Relaxed crystal structures

Ag3BiS3 (R3c), relaxed in r2SCAN+D4:
{"group": "R3c", "cell": {"a": 11.227, "c": 8.523}, "sites": [["Bi", "6a", 0, 0, 0], ["Ag", "18b", 0.2641, 0.2998, 0.1745], ["S", "18b", 0.2243, 0.1017, 0.3358]]}

Ag5BiS4 (Cmc21), relaxed in r2SCAN+D4:
{"group": "Cmc2_1", "cell": {"a": 7.899, "b": 12.391, "c": 8.507}, "sites": [["Bi", "4a", 0, 0.3201, 0.092], ["Ag", "4a", 0, 0.8543, 0.1702], ["Ag", "8b", 0.1898, 0.0575, 0.3288], ["Ag", "8b", 0.3208, 0.1219, 0.0133], ["S", "4a", 0, 0.5138, 0.2052], ["S", "4a", 0, 0.0306, 0.03], ["S", "8b", 0.2375, 0.2616, 0.279]]}

Ag3BiS3 (R3m), relaxed in r2SCAN+D4:
{"group": "R3m", "cell": {"a": 10.983, "c": 4.309}, "sites": [["Bi", "3a", 0, 0, 0], ["Ag", "9b", 0.8564, 0.1436, 0.466], ["S", "9b", 0.1142, 0.8858, 0.6704]]}

Ag3PS3 (R3m), relaxed in r2SCAN+D4:
{"group": "R3m", "cell": {"a": 10.522, "c": 4.442}, "sites": [["P", "3a", 0, 0, 0.89], ["Ag", "9b", 0.8436, 0.1564, 0.4799], ["S", "9b", 0.1059, 0.8941, 0.6809]]}

AgBiS2 (Pnma), relaxed in r2SCAN+D4:
{"group": "Pnma", "cell": {"a": 6.254, "b": 4.015, "c": 15.752}, "sites": [["Bi", "4c", 0.2589, 0.25, 0.0664], ["Ag", "4c", 0.796, 0.75, 0.1684], ["S", "4c", 0.6676, 0.25, 0.0776], ["S", "4c", 0.2028, 0.75, 0.1754]]}

Ag3BiS3 (R-3), relaxed in r2SCAN+D4:
{"group": "R-3", "cell": {"a": 10.346, "c": 10.962}, "sites": [["Bi", "6c", 0, 0, 0.2886], ["Ag", "18f", 0.2803, 0.001, -0.0151], ["S", "18f", 0.1604, 0.9098, 0.1845]]}
